Relaxed structures from a DFT study of Ti substituting for Ni at the Σ9 (221)[1-10] symmetric tilt grain boundary in CsCl-type NiAl

They can include metastable forms and reference structures, such as a clean host or a free molecule. Learned potentials proposed many of the starting structures, and made any amorphous part.

A periodic cell (Al84Ni83Ti), relaxed in r2SCAN with the first 21 atoms held:
168
Lattice="6.075 6.075 0 -6.075 6.075 0 0 0 27.7289" pbc="T T T"
Al -4.05 4.291 0.31
Al 0 4.291 0.31
Al 4.05 4.291 0.31
Ni 0 2.107 1.282
Ni -4.05 6.519 1.345
Ni 0 6.519 1.345
Ni 4.05 6.519 1.345
Ni -2.025 8.182 1.282
Ni 2.025 8.182 1.282
Ni -2.025 4.365 26.165
Ni 2.025 4.366 26.165
Ni 0 10.44 26.165
Ni -4.05 5.968 26.339
Ni 0 5.968 26.339
Ni 4.05 5.968 26.339
Al -2.025 2.268 27.45
Al 2.025 2.268 27.45
Al 0 8.343 27.45
Al 0 0.327 27.491
Al -2.025 6.402 27.491
Al 2.025 6.402 27.491
Al -2.025 5.564 2.27
Al 2.025 5.564 2.271
Al -0.001 11.639 2.27
Al -2.026 2.723 2.741
Al 2.025 2.723 2.742
Ni -4.052 4.192 2.728
Ni -0.002 4.191 2.73
Ni 4.048 4.191 2.73
Al -0.001 8.798 2.741
Ni -0.002 1.563 3.646
Ni -2.024 7.638 3.646
Ni 2.024 7.639 3.644
Al -4.051 6.241 3.99
Al 0 6.239 3.994
Al 4.048 6.24 3.994
Ni -2.025 4.784 4.516
Ni 2.024 4.78 4.518
Ni -0.004 10.859 4.516
Al 0 3.493 5.021
Al -2.027 9.567 5.021
Al 2.024 9.57 5.016
Ni -2.027 2.14 5.42
Ni 2.023 2.134 5.426
Ni -0.001 8.214 5.42
Al -0.003 0.773 5.936
Al -2.025 6.848 5.936
Al 2.024 6.847 5.931
Ni -4.051 5.516 6.381
Ni 0 5.51 6.393
Ni 4.047 5.51 6.392
Al 2.023 4.147 6.892
Al -2.026 4.155 6.887
Al -0.003 10.23 6.887
Ni -0.004 2.796 7.377
Ni -2.026 8.871 7.377
Ni 2.022 8.874 7.364
Al -4.053 7.532 7.825
Al -0.001 7.537 7.815
Al 4.046 7.537 7.814
Ni -0.009 0.102 8.339
Ni -2.021 6.177 8.338
Ni 2.022 6.169 8.324
Al -4.053 4.833 8.745
Al 0 4.821 8.766
Al 4.044 4.821 8.766
Ni -2.027 3.515 9.266
Ni 2.022 3.505 9.278
Ni -0.004 9.59 9.265
Al 2.021 8.161 9.727
Al -0.003 2.085 9.752
Al -2.03 8.16 9.752
Ni -4.053 6.795 10.147
Ni 0.005 6.802 10.125
Ni 4.037 6.802 10.125
Al 2.021 5.535 10.855
Al -2.028 5.552 10.868
Al -0.004 11.628 10.868
Ni -4.052 4.088 11.023
Ni -0.01 4.075 11.069
Ni 4.054 4.075 11.069
Al -2.029 2.746 11.575
Al 2.021 2.762 11.611
Al -0.004 8.822 11.576
Ni 2.021 7.73 12.24
Ni -0.011 1.695 12.275
Ni -2.023 7.77 12.274
Ni -0.002 6.142 12.444
Ni 4.044 6.143 12.443
Ni -4.054 6.144 12.499
Al 2.02 9.802 13.416
Al 0.014 3.792 13.558
Al 2.021 5.732 13.614
Al -1.998 5.763 13.619
Al -2.047 9.867 13.558
Al -0.036 11.838 13.619
Al 0.011 7.835 14.132
Al 4.032 7.835 14.133
Al -4.055 7.862 14.164
Ni -2.062 3.944 15.134
Ni 0.028 10.019 15.133
Ni 2.021 3.968 15.15
Ni -0.01 5.608 15.207
Ni 4.052 5.608 15.207
Ti -4.055 5.401 15.371
Al -0.079 0.645 16.139
Al 2.022 6.548 16.145
Al -1.954 6.719 16.138
Ni -4.052 7.949 16.606
Ni 0.014 7.965 16.59
Ni 4.031 7.965 16.59
Al -0.019 3.39 16.664
Al -2.012 9.465 16.663
Al 2.022 9.282 16.879
Ni 2.024 4.505 17.527
Ni -2.089 4.603 17.492
Ni 0.06 10.678 17.491
Al -0.004 5.925 17.89
Al 4.048 5.925 17.89
Al -4.053 5.989 18.027
Ni -0.025 1.319 18.419
Ni 2.022 7.318 18.415
Ni -2.006 7.393 18.418
Al -2.047 2.606 18.898
Al 2.022 2.592 18.929
Al 0.016 8.68 18.898
Ni -0.035 3.941 19.283
Ni -1.994 10.015 19.282
Ni 2.023 10.032 19.382
Al -2.024 5.313 19.84
Al 2.022 5.275 19.835
Al -0.007 11.388 19.84
Ni 0.004 6.642 20.284
Ni 4.041 6.642 20.283
Ni -4.053 6.658 20.354
Al -0.012 1.927 20.794
Al -2.019 8.002 20.794
Al 2.022 7.982 20.79
Ni -2.036 3.27 21.27
Ni 2.022 3.261 21.295
Ni 0.005 9.345 21.269
Al -4.053 4.609 21.741
Al -0.006 4.603 21.707
Al 4.05 4.602 21.706
Ni 2.021 5.947 22.236
Ni -2.026 5.968 22.246
Ni -0.006 12.043 22.246
Al -4.053 7.317 22.691
Al 0.001 7.31 22.66
Al 4.043 7.311 22.659
Ni -0.01 2.552 23.185
Ni -2.02 8.627 23.185
Ni 2.022 8.622 23.177
Al -0.001 10.04 23.65
Al -2.028 3.964 23.65
Al 2.023 3.963 23.656
Ni -4.052 5.318 24.043
Ni -0.007 5.322 24.023
Ni 4.051 5.323 24.022
Al -0.003 0.506 24.756
Al -2.025 6.581 24.756
Al 2.023 6.577 24.75
Ni -4.052 8.049 24.978
Ni -0.002 8.045 24.964
Ni 4.047 8.044 24.964
Al -0.002 3.282 25.516
Al 2.024 9.35 25.516
Al -2.024 9.359 25.515

A periodic cell (Al84Ni83Ti), relaxed in r2SCAN with the first 21 atoms held:
168
Lattice="6.075 6.075 0 -6.075 6.075 0 0 0 27.7289" pbc="T T T"
Al -4.05 4.291 0.31
Al 0 4.291 0.31
Al 4.05 4.291 0.31
Ni 0 2.107 1.282
Ni -4.05 6.519 1.345
Ni 0 6.519 1.345
Ni 4.05 6.519 1.345
Ni -2.025 8.182 1.282
Ni 2.025 8.182 1.282
Ni -2.025 4.365 26.165
Ni 2.025 4.366 26.165
Ni 0 10.44 26.165
Ni -4.05 5.968 26.339
Ni 0 5.968 26.339
Ni 4.05 5.968 26.339
Al -2.025 2.268 27.45
Al 2.025 2.268 27.45
Al 0 8.343 27.45
Al 0 0.327 27.491
Al -2.025 6.402 27.491
Al 2.025 6.402 27.491
Al -2.025 5.579 2.277
Al 2.024 5.579 2.276
Al 0 11.652 2.275
Al -2.027 2.734 2.735
Al 2.026 2.734 2.736
Ni -4.053 4.201 2.732
Ni -0.002 4.201 2.731
Ni 4.05 4.201 2.732
Al -0.001 8.807 2.736
Ni -0.001 1.584 3.645
Ni -2.024 7.659 3.651
Ni 2.023 7.659 3.651
Al -4.05 6.257 3.993
Al -0.001 6.254 3.999
Al 4.049 6.257 3.993
Ni -2.029 4.803 4.524
Ni 2.026 4.804 4.524
Ni -0.001 10.881 4.522
Al -0.001 3.518 5.022
Al -2.023 9.59 5.027
Al 2.022 9.589 5.027
Ni -2.027 2.165 5.414
Ni 2.026 2.165 5.412
Ni -0.002 8.237 5.417
Al -0.001 0.801 5.926
Al -2.027 6.87 5.934
Al 2.024 6.871 5.934
Ni -4.06 5.534 6.397
Ni -0.001 5.526 6.408
Ni 4.057 5.534 6.397
Al -2.036 4.175 6.898
Al 2.032 4.175 6.898
Al -0.002 10.254 6.896
Ni -0.003 2.825 7.371
Ni -2.015 8.896 7.386
Ni 2.009 8.896 7.388
Al -4.048 7.569 7.801
Al -0.003 7.563 7.807
Al 4.043 7.569 7.8
Ni -0.003 0.147 8.311
Ni -2.029 6.202 8.327
Ni 2.024 6.202 8.327
Al -0.003 4.833 8.77
Al -4.064 4.854 8.779
Al 4.058 4.853 8.779
Ni -2.04 3.522 9.287
Ni 2.034 3.522 9.286
Ni -0.002 9.605 9.276
Al -0.003 2.144 9.754
Al -2.02 8.185 9.771
Al 2.013 8.184 9.772
Ni -0.004 6.792 10.139
Ni -4.086 6.879 10.092
Ni 4.08 6.878 10.091
Al -2.143 5.557 10.803
Al 2.135 5.556 10.803
Al -0.004 11.667 10.846
Ni -4.073 4.089 11.1
Ni 4.067 4.09 11.099
Ni -0.004 4.189 11.129
Al -2.038 2.807 11.632
Al 2.03 2.808 11.632
Al -0.004 8.945 11.632
Ni -0.004 1.745 12.297
Ni -1.981 7.752 12.335
Ni 1.973 7.752 12.336
Ni -4.089 6.23 12.412
Ti -0.003 6.231 12.425
Ni 4.081 6.231 12.412
Al -1.994 9.892 13.606
Al 1.986 9.893 13.606
Al -0.004 11.85 13.625
Al -0.005 3.708 13.665
Al -2.206 5.742 13.688
Al 2.199 5.742 13.688
Al -4.074 7.867 14.184
Al 4.064 7.866 14.184
Al -0.002 8.023 14.284
Ni -0.004 5.695 15.034
Ni -2.026 3.978 15.179
Ni 2.017 3.978 15.178
Ni -0.004 10.131 15.212
Ni -4.061 5.654 15.254
Ni 4.054 5.653 15.253
Al -0.003 0.522 16.168
Al -2.007 6.556 16.176
Al 2 6.555 16.175
Ni -4.039 7.964 16.619
Ni 4.035 7.964 16.618
Al -2.018 9.431 16.637
Al 2.013 9.431 16.636
Al -0.003 3.358 16.655
Ni -0.002 7.945 16.658
Ni -2.033 4.497 17.561
Ni 2.03 4.497 17.561
Ni -0.001 10.601 17.568
Al -4.054 5.91 17.897
Al -0.003 5.89 17.91
Al 4.048 5.91 17.897
Ni -0.003 1.288 18.418
Ni -2.021 7.352 18.416
Ni 2.015 7.352 18.416
Al -2.033 2.561 18.925
Al 2.028 2.561 18.925
Al -0.002 8.653 18.935
Ni -0.002 3.911 19.325
Ni -2.029 10.002 19.327
Ni 2.026 10.001 19.326
Al -2.025 5.282 19.845
Al 2.021 5.282 19.845
Al -0.002 11.367 19.849
Ni -4.045 6.619 20.3
Ni -0.002 6.621 20.297
Ni 4.041 6.619 20.3
Al -0.002 1.895 20.797
Al -2.025 7.976 20.797
Al 2.02 7.976 20.796
Ni -2.026 3.249 21.281
Ni 2.021 3.249 21.282
Ni -0.003 9.333 21.287
Al -4.051 4.588 21.722
Al -0.003 4.588 21.721
Al 4.045 4.588 21.723
Ni -2.028 5.948 22.245
Ni 2.021 5.948 22.245
Ni -0.004 12.02 22.247
Al -4.052 7.295 22.671
Al -0.003 7.297 22.669
Al 4.047 7.295 22.671
Ni -0.003 2.535 23.181
Ni -2.028 8.612 23.183
Ni 2.023 8.613 23.183
Al -2.026 3.952 23.654
Al 2.022 3.952 23.654
Al -0.002 10.027 23.657
Ni -4.052 5.304 24.035
Ni -0.003 5.307 24.032
Ni 4.046 5.304 24.036
Al -0.002 0.496 24.753
Al -2.027 6.571 24.753
Al 2.023 6.571 24.753
Ni -4.053 8.039 24.97
Ni -0.003 8.038 24.97
Ni 4.047 8.039 24.97
Al -0.001 3.27 25.518
Al -2.026 9.344 25.52
Al 2.024 9.344 25.52

A periodic cell (Al84Ni83Ti), relaxed in r2SCAN with the first 21 atoms held:
168
Lattice="6.075 6.075 0 -6.075 6.075 0 0 0 27.7289" pbc="T T T"
Al -4.05 4.291 0.31
Al 0 4.291 0.31
Al 4.05 4.291 0.31
Ni 0 2.107 1.282
Ni -4.05 6.519 1.345
Ni 0 6.519 1.345
Ni 4.05 6.519 1.345
Ni -2.025 8.182 1.282
Ni 2.025 8.182 1.282
Ni -2.025 4.365 26.165
Ni 2.025 4.366 26.165
Ni 0 10.44 26.165
Ni -4.05 5.968 26.339
Ni 0 5.968 26.339
Ni 4.05 5.968 26.339
Al -2.025 2.268 27.45
Al 2.025 2.268 27.45
Al 0 8.343 27.45
Al 0 0.327 27.491
Al -2.025 6.402 27.491
Al 2.025 6.402 27.491
Al -2.023 5.593 2.281
Al 2.025 5.582 2.281
Al -0.002 11.669 2.281
Al -2.025 2.742 2.735
Al 2.024 2.737 2.745
Ni -4.052 4.214 2.721
Ni -0.002 4.206 2.738
Ni 4.048 4.206 2.738
Al -0.001 8.817 2.736
Ni 2.024 7.667 3.645
Ni -0.008 1.598 3.664
Ni -2.019 7.673 3.664
Al -4.05 6.268 3.998
Al 0.001 6.266 4.005
Al 4.047 6.266 4.004
Ni -2.017 4.824 4.524
Ni 2.023 4.812 4.533
Ni -0.01 10.898 4.524
Al 0.003 3.53 5.042
Al -2.03 9.605 5.042
Al 2.024 9.617 4.996
Ni -2.027 2.182 5.422
Ni 2.023 2.161 5.435
Ni -0.001 8.257 5.421
Al 2.024 6.886 5.926
Al -0.005 0.811 5.956
Al -2.022 6.886 5.956
Ni -4.051 5.544 6.393
Ni 0.008 5.552 6.418
Ni 4.041 5.551 6.417
Al -2.017 4.204 6.905
Al 2.023 4.183 6.912
Al -0.012 10.278 6.905
Ni 2.023 8.937 7.301
Ni 0.003 2.843 7.402
Ni -2.032 8.918 7.403
Al -4.052 7.559 7.831
Al -0.006 7.596 7.827
Al 4.052 7.596 7.826
Ni 2.023 6.237 8.295
Ni -0.031 0.147 8.38
Ni -1.998 6.221 8.38
Al -4.052 4.873 8.768
Al 0.013 4.885 8.802
Al 4.032 4.885 8.802
Ni 2.023 3.498 9.3
Ni -2.005 3.585 9.299
Ni -0.024 9.661 9.3
Al 2.022 8.284 9.608
Al -0.005 2.143 9.78
Al -2.025 8.218 9.78
Ni -4.053 6.833 10.146
Ni 0.057 6.938 10.191
Ni 3.988 6.938 10.188
Al 2.022 5.469 10.726
Al -2.004 5.629 10.868
Al -0.027 11.704 10.868
Ni -4.052 4.091 11.106
Ni 0.041 4.13 11.131
Ni 4.004 4.13 11.13
Al 2.022 2.738 11.657
Al -1.942 2.967 11.662
Al -0.09 9.043 11.663
Ti 2.021 7.63 12.192
Ni -0.043 1.694 12.325
Ni -1.988 7.768 12.325
Ni -4.054 6.191 12.468
Ni 0.05 6.188 12.501
Ni 3.992 6.189 12.498
Al 2.021 5.488 13.631
Al 2.02 9.899 13.629
Al -0.018 3.74 13.659
Al -2.037 5.75 13.651
Al -2.015 9.814 13.659
Al 0.002 11.826 13.651
Al -4.054 7.822 14.206
Al -0.028 7.881 14.216
Al 4.071 7.88 14.216
Ni 2.021 3.896 15.22
Ni -2.011 3.988 15.201
Ni 0.001 5.625 15.206
Ni 4.041 5.624 15.207
Ni -0.022 10.064 15.201
Ni -4.054 5.608 15.25
Al 2.021 6.581 16.113
Al -0.01 0.48 16.173
Al -2.022 6.555 16.173
Ni -4.052 7.911 16.635
Ni -0.003 7.941 16.63
Ni 4.048 7.94 16.629
Al -0.004 3.324 16.668
Al -2.027 9.399 16.669
Al 2.022 9.409 16.652
Ni 2.023 4.499 17.545
Ni -2.036 4.48 17.569
Ni 0.007 10.555 17.569
Al -4.053 5.878 17.905
Al 0 5.884 17.883
Al 4.044 5.884 17.883
Ni -0.003 1.256 18.423
Ni -2.028 7.331 18.422
Ni 2.022 7.334 18.397
Al -2.027 2.544 18.929
Al 2.022 2.557 18.919
Al -0.003 8.62 18.929
Ni -0.004 3.911 19.323
Ni -2.025 9.986 19.323
Ni 2.023 9.976 19.336
Al -2.029 5.27 19.847
Al 2.023 5.27 19.836
Al -0.002 11.345 19.847
Ni -4.052 6.612 20.298
Ni -0.002 6.602 20.291
Ni 4.048 6.602 20.291
Al -0.004 1.888 20.796
Al -2.026 7.963 20.796
Al 2.022 7.956 20.791
Ni -2.031 3.239 21.28
Ni 2.022 3.24 21.279
Ni 0.001 9.314 21.28
Al -4.053 4.579 21.725
Al -0.004 4.577 21.721
Al 4.048 4.577 21.721
Ni -2.03 5.938 22.247
Ni 2.022 5.933 22.237
Ni -0.002 12.012 22.247
Al -4.052 7.287 22.67
Al -0.001 7.284 22.668
Al 4.046 7.284 22.668
Ni -0.004 2.528 23.181
Ni -2.026 8.603 23.181
Ni 2.022 8.602 23.18
Al -2.028 3.944 23.654
Al 2.023 3.945 23.652
Al -0.001 10.019 23.654
Ni -4.053 5.299 24.037
Ni -0.002 5.296 24.035
Ni 4.046 5.296 24.035
Al 2.023 6.565 24.75
Al -0.003 0.491 24.752
Al -2.026 6.566 24.752
Ni -4.053 8.035 24.969
Ni -0.003 8.034 24.969
Ni 4.047 8.034 24.969
Al -0.001 3.264 25.52
Al -2.026 9.339 25.52
Al 2.024 9.338 25.52

A periodic cell (Al84Ni83Ti), relaxed in r2SCAN with the first 21 atoms held:
168
Lattice="6.075 6.075 0 -6.075 6.075 0 0 0 27.7289" pbc="T T T"
Al -4.05 4.291 0.31
Al 0 4.291 0.31
Al 4.05 4.291 0.31
Ni 0 2.107 1.282
Ni -4.05 6.519 1.345
Ni 0 6.519 1.345
Ni 4.05 6.519 1.345
Ni -2.025 8.182 1.282
Ni 2.025 8.182 1.282
Ni -2.025 4.365 26.165
Ni 2.025 4.366 26.165
Ni 0 10.44 26.165
Ni -4.05 5.968 26.339
Ni 0 5.968 26.339
Ni 4.05 5.968 26.339
Al -2.025 2.268 27.45
Al 2.025 2.268 27.45
Al 0 8.343 27.45
Al 0 0.327 27.491
Al -2.025 6.402 27.491
Al 2.025 6.402 27.491
Al -2.025 5.584 2.274
Al 2.024 5.584 2.274
Al 0 11.658 2.273
Al -2.027 2.742 2.734
Al 2.026 2.742 2.733
Ni -4.053 4.207 2.728
Ni -0.002 4.207 2.729
Ni 4.05 4.207 2.729
Al -0.001 8.814 2.735
Ni 0 1.595 3.646
Ni -2.024 7.665 3.648
Ni 2.022 7.665 3.648
Al -4.051 6.267 3.988
Al 0 6.264 3.995
Al 4.05 6.267 3.988
Ni -2.029 4.814 4.518
Ni 2.026 4.814 4.518
Ni -0.002 10.888 4.518
Al -0.001 3.531 5.021
Al -2.025 9.6 5.021
Al 2.023 9.6 5.02
Ni -2.026 2.174 5.412
Ni 2.023 2.174 5.413
Ni -0.001 8.244 5.426
Al -0.001 0.815 5.93
Al -2.026 6.884 5.936
Al 2.024 6.885 5.935
Ni -4.055 5.551 6.38
Ni -0.001 5.553 6.399
Ni 4.053 5.552 6.381
Al -2.028 4.197 6.887
Al 2.024 4.197 6.887
Al -0.002 10.267 6.889
Ni -0.003 2.852 7.375
Ni -2.025 8.914 7.374
Ni 2.019 8.914 7.374
Al -4.052 7.584 7.805
Al -0.003 7.582 7.825
Al 4.047 7.584 7.805
Ni -0.002 0.151 8.319
Ni -2.028 6.227 8.338
Ni 2.024 6.227 8.338
Al -4.053 4.875 8.742
Al 4.047 4.874 8.742
Al -0.003 4.886 8.774
Ni -2.026 3.559 9.261
Ni 2.021 3.559 9.261
Ni -0.002 9.64 9.283
Al -0.003 2.143 9.732
Al -2.025 8.217 9.751
Al 2.019 8.217 9.751
Ni -4.054 6.853 10.107
Ni 4.048 6.853 10.106
Ni -0.003 6.881 10.151
Al -0.003 11.693 10.839
Al -2.024 5.601 10.856
Al 2.018 5.601 10.856
Ni -4.042 4.15 11.031
Ni 4.038 4.151 11.031
Ni -0.003 4.119 11.065
Al -2.04 2.809 11.586
Al 2.033 2.811 11.586
Al -0.004 8.959 11.644
Ni -0.003 1.785 12.24
Ni -2.002 7.814 12.275
Ni 1.993 7.814 12.276
Ni -4.027 6.238 12.426
Ni -0.004 6.158 12.432
Ni 4.019 6.239 12.425
Al -2.1 9.937 13.462
Al 2.094 9.937 13.461
Al -0.004 3.826 13.578
Al -2.008 5.779 13.615
Al 2.002 5.779 13.615
Al -0.004 12.009 13.553
Al -0.006 7.799 14.101
Al -4.018 7.916 14.151
Al 4.011 7.915 14.151
Ni -4.097 5.647 15.11
Ni 4.091 5.645 15.112
Ni -2.079 4.002 15.173
Ni 2.07 4.002 15.172
Ni -0.003 5.627 15.232
Ti -0.001 10.159 15.357
Al -2.048 6.56 16.146
Al 2.042 6.559 16.147
Al -0.003 0.593 16.156
Al -0.003 3.365 16.613
Ni -4.085 7.924 16.605
Ni 4.08 7.924 16.605
Ni -0.003 8.007 16.564
Al -2.152 9.341 16.838
Al 2.146 9.339 16.84
Ni -1.977 4.521 17.579
Ni 1.972 4.521 17.58
Ni -0.003 10.491 17.64
Al -4.075 5.86 17.867
Al -0.003 5.905 17.898
Al 4.068 5.861 17.868
Ni -0.003 1.25 18.435
Ni -2.048 7.28 18.419
Ni 2.04 7.279 18.42
Al -2.023 2.544 18.917
Al 2.017 2.544 18.917
Al -0.003 8.553 18.942
Ni -0.003 3.915 19.353
Ni -2.016 9.972 19.357
Ni 2.011 9.971 19.357
Al -2.037 5.255 19.863
Al 2.031 5.255 19.864
Al -0.003 11.352 19.893
Ni -4.062 6.599 20.294
Ni -0.003 6.575 20.322
Ni 4.057 6.598 20.294
Al -0.003 1.885 20.803
Al -2.033 7.946 20.799
Al 2.027 7.945 20.8
Ni -2.029 3.232 21.279
Ni 2.023 3.232 21.28
Ni -0.003 9.298 21.276
Al -4.055 4.572 21.739
Al -0.003 4.564 21.741
Al 4.049 4.572 21.739
Ni -2.028 5.931 22.254
Ni 2.021 5.93 22.255
Ni -0.004 12.018 22.272
Al -4.051 7.282 22.672
Al -0.003 7.278 22.681
Al 4.045 7.282 22.672
Ni -0.003 2.522 23.19
Ni -2.026 8.596 23.184
Ni 2.021 8.596 23.184
Al -2.029 3.939 23.658
Al 2.025 3.939 23.658
Al -0.002 10.014 23.655
Ni -4.052 5.297 24.04
Ni -0.003 5.285 24.045
Ni 4.046 5.297 24.041
Al -0.002 0.488 24.761
Al -2.025 6.562 24.755
Al 2.021 6.562 24.755
Ni -4.052 8.031 24.972
Ni -0.003 8.034 24.974
Ni 4.046 8.031 24.972
Al -0.001 3.258 25.527
Al -2.025 9.337 25.522
Al 2.024 9.337 25.522

A periodic cell (Al84Ni83Ti), relaxed in r2SCAN with the first 21 atoms held:
168
Lattice="6.075 6.075 0 -6.075 6.075 0 0 0 27.7289" pbc="T T T"
Al -4.05 4.291 0.31
Al 0 4.291 0.31
Al 4.05 4.291 0.31
Ni 0 2.107 1.282
Ni -4.05 6.519 1.345
Ni 0 6.519 1.345
Ni 4.05 6.519 1.345
Ni -2.025 8.182 1.282
Ni 2.025 8.182 1.282
Ni -2.025 4.365 26.165
Ni 2.025 4.366 26.165
Ni 0 10.44 26.165
Ni -4.05 5.968 26.339
Ni 0 5.968 26.339
Ni 4.05 5.968 26.339
Al -2.025 2.268 27.45
Al 2.025 2.268 27.45
Al 0 8.343 27.45
Al 0 0.327 27.491
Al -2.025 6.402 27.491
Al 2.025 6.402 27.491
Al -2.022 5.582 2.276
Al 2.025 5.572 2.275
Al -0.003 11.657 2.276
Al -2.027 2.735 2.736
Al 2.025 2.733 2.74
Ni -4.051 4.206 2.718
Ni -0.005 4.198 2.735
Ni 4.051 4.199 2.735
Al 0.001 8.81 2.737
Ni 2.024 7.653 3.643
Ni -0.008 1.586 3.655
Ni -2.018 7.661 3.655
Al -4.05 6.264 3.981
Al 0.001 6.253 4
Al 4.048 6.253 4.001
Ni -2.02 4.809 4.521
Ni 2.023 4.791 4.518
Ni -0.007 10.885 4.521
Al 0 3.516 5.035
Al -2.027 9.592 5.034
Al 2.024 9.596 4.997
Ni -2.029 2.166 5.415
Ni 2.024 2.155 5.431
Ni 0.001 8.242 5.417
Al -0.008 0.796 5.944
Al -2.019 6.871 5.944
Al 2.024 6.863 5.927
Ni -4.051 5.54 6.349
Ni 0.007 5.536 6.413
Ni 4.041 5.536 6.415
Al -2.016 4.183 6.901
Al 2.023 4.168 6.903
Al -0.012 10.259 6.902
Ni 2.023 8.909 7.307
Ni -0.005 2.818 7.396
Ni -2.024 8.894 7.396
Al -4.052 7.559 7.825
Al 0.002 7.585 7.808
Al 4.043 7.585 7.808
Ni 2.023 6.192 8.322
Ni -0.017 0.139 8.363
Ni -2.012 6.214 8.362
Al -4.052 4.861 8.662
Al 0.014 4.847 8.787
Al 4.03 4.848 8.788
Ni 2.023 3.514 9.305
Ni -2.031 3.588 9.347
Ni 0.002 9.665 9.351
Al 2.022 8.202 9.683
Al 0.001 2.138 9.769
Al -2.032 8.212 9.768
Ni -4.054 6.785 10.136
Ni 0.061 6.866 10.084
Ni 3.983 6.869 10.085
Al 2.022 5.603 10.909
Al -1.855 5.69 10.87
Al -0.178 11.767 10.871
Ni 0.028 4.109 11.127
Ni 4.017 4.108 11.127
Ti -4.056 4.26 11.24
Al 2.021 2.792 11.634
Al -1.912 2.696 11.654
Al -0.123 8.766 11.655
Ni 2.021 7.938 12.291
Ni 0.07 1.705 12.416
Ni -2.106 7.779 12.417
Ni -4.054 6.192 12.491
Ni 0.023 6.247 12.467
Ni 4.018 6.246 12.467
Al 0.055 3.833 13.622
Al -2.029 5.655 13.598
Al -2.089 9.908 13.622
Al -0.004 11.731 13.599
Al 2.02 5.825 13.653
Al 2.02 9.745 13.888
Al -4.055 7.913 14.225
Al -0.135 7.866 14.213
Al 4.174 7.867 14.212
Ni -1.997 3.975 15.223
Ni 2.021 4.033 15.204
Ni -4.054 5.653 15.229
Ni -0.012 5.655 15.226
Ni 4.053 5.656 15.226
Ni -0.037 10.05 15.224
Al 0.003 0.495 16.15
Al -2.036 6.57 16.15
Al 2.021 6.562 16.182
Ni -4.053 7.958 16.637
Ni -0.007 7.952 16.63
Ni 4.052 7.953 16.629
Al 0.012 3.348 16.659
Al -2.044 9.423 16.66
Al 2.022 9.426 16.713
Ni -2.02 4.509 17.577
Ni 2.022 4.497 17.586
Ni -0.01 10.583 17.578
Al -4.054 5.903 17.896
Al -0.004 5.897 17.894
Al 4.047 5.897 17.893
Ni -0.002 1.263 18.418
Ni -2.03 7.337 18.418
Ni 2.022 7.35 18.421
Al -2.025 2.562 18.927
Al 2.022 2.554 18.935
Al -0.007 8.636 18.927
Ni 0 3.919 19.338
Ni -2.03 9.993 19.338
Ni 2.022 9.995 19.33
Al -2.028 5.281 19.854
Al 2.022 5.284 19.855
Al -0.003 11.356 19.854
Ni -4.052 6.612 20.307
Ni -0.004 6.618 20.296
Ni 4.049 6.619 20.295
Al -0.002 1.895 20.799
Al -2.029 7.969 20.799
Al 2.022 7.973 20.799
Ni -2.024 3.249 21.281
Ni 2.022 3.249 21.286
Ni -0.007 9.324 21.282
Al -4.053 4.582 21.727
Al -0.003 4.588 21.728
Al 4.046 4.588 21.727
Ni -2.03 5.944 22.248
Ni 2.021 5.947 22.25
Ni -0.003 12.019 22.248
Al -4.053 7.291 22.675
Al -0.004 7.293 22.671
Al 4.048 7.293 22.671
Ni -0.002 2.534 23.183
Ni -2.029 8.609 23.183
Ni 2.022 8.607 23.184
Al -2.027 3.949 23.655
Al 2.023 3.951 23.657
Al -0.003 10.024 23.656
Ni -4.053 5.299 24.038
Ni -0.004 5.303 24.038
Ni 4.048 5.304 24.037
Al -0.001 0.494 24.754
Al -2.028 6.569 24.754
Al 2.023 6.569 24.754
Ni -4.053 8.038 24.972
Ni -0.004 8.037 24.971
Ni 4.048 8.037 24.971
Al -0.001 3.267 25.521
Al -2.026 9.342 25.521
Al 2.024 9.341 25.521
